Relaxed crystal structures

Sn2Te3 (Pnma), relaxed in HSEsol:
{"group": "Pnma", "cell": {"a": 9.663, "b": 4.237, "c": 15.368}, "sites": [["Sn", "4c", 0.1652, 0.25, 0.0521], ["Sn", "4c", 0.4912, 0.75, 0.1615], ["Te", "4c", 0.9801, 0.75, 0.115], ["Te", "4c", 0.3504, 0.75, 0.9875], ["Te", "4c", 0.2983, 0.25, 0.2186]]}
